Relaxed structures: Fm-3m Pd(100) on Cmc21 Bi2SiO5(110)

6 cells of Pd(100) on 1 of Bi2SiO5(110), with [011] along [001]; the film is strained by −2.7% and −3.6% in the plane and +4.6% along its normal. The learned potential PET-MAD placed the film on the substrate, for up to three pairs of terminations. DFT then relaxed up to 6 Å on each side of the interface, with the rest of the substrate held and the rest of the film rigid, and the same atoms of each slab alone.

The strained slab of Fm-3m Pd(100) alone (Pd36), relaxed in r2SCAN+rVV10:
36
Lattice="5.3101 0 0 0 8.0458 0 0 0 24" pbc="T T F"
Pd 0.905 1.724 6.924
Pd 3.56 1.717 6.925
Pd 0.901 4.406 6.925
Pd 3.556 4.399 6.924
Pd 0.899 7.088 6.924
Pd 3.554 7.081 6.924
Pd 2.229 0.379 8.941
Pd 4.885 0.379 8.941
Pd 2.229 3.062 8.941
Pd 4.884 3.061 8.941
Pd 2.227 5.743 8.94
Pd 4.882 5.743 8.941
Pd 0.901 1.721 10.972
Pd 3.556 1.72 10.972
Pd 0.9 4.403 10.971
Pd 3.555 4.402 10.972
Pd 0.899 7.085 10.972
Pd 3.554 7.084 10.972
Pd 2.227 0.379 13.008
Pd 4.882 0.379 13.008
Pd 2.227 3.061 13.008
Pd 4.882 3.061 13.008
Pd 2.227 5.743 13.008
Pd 4.882 5.743 13.008
Pd 0.895 1.714 15.036
Pd 3.55 1.714 15.036
Pd 0.895 4.396 15.036
Pd 3.55 4.396 15.036
Pd 0.895 7.078 15.036
Pd 3.55 7.078 15.036
Pd 2.223 0.374 17.056
Pd 4.878 0.374 17.056
Pd 2.223 3.056 17.056
Pd 4.878 3.056 17.056
Pd 2.223 5.738 17.056
Pd 4.878 5.738 17.056
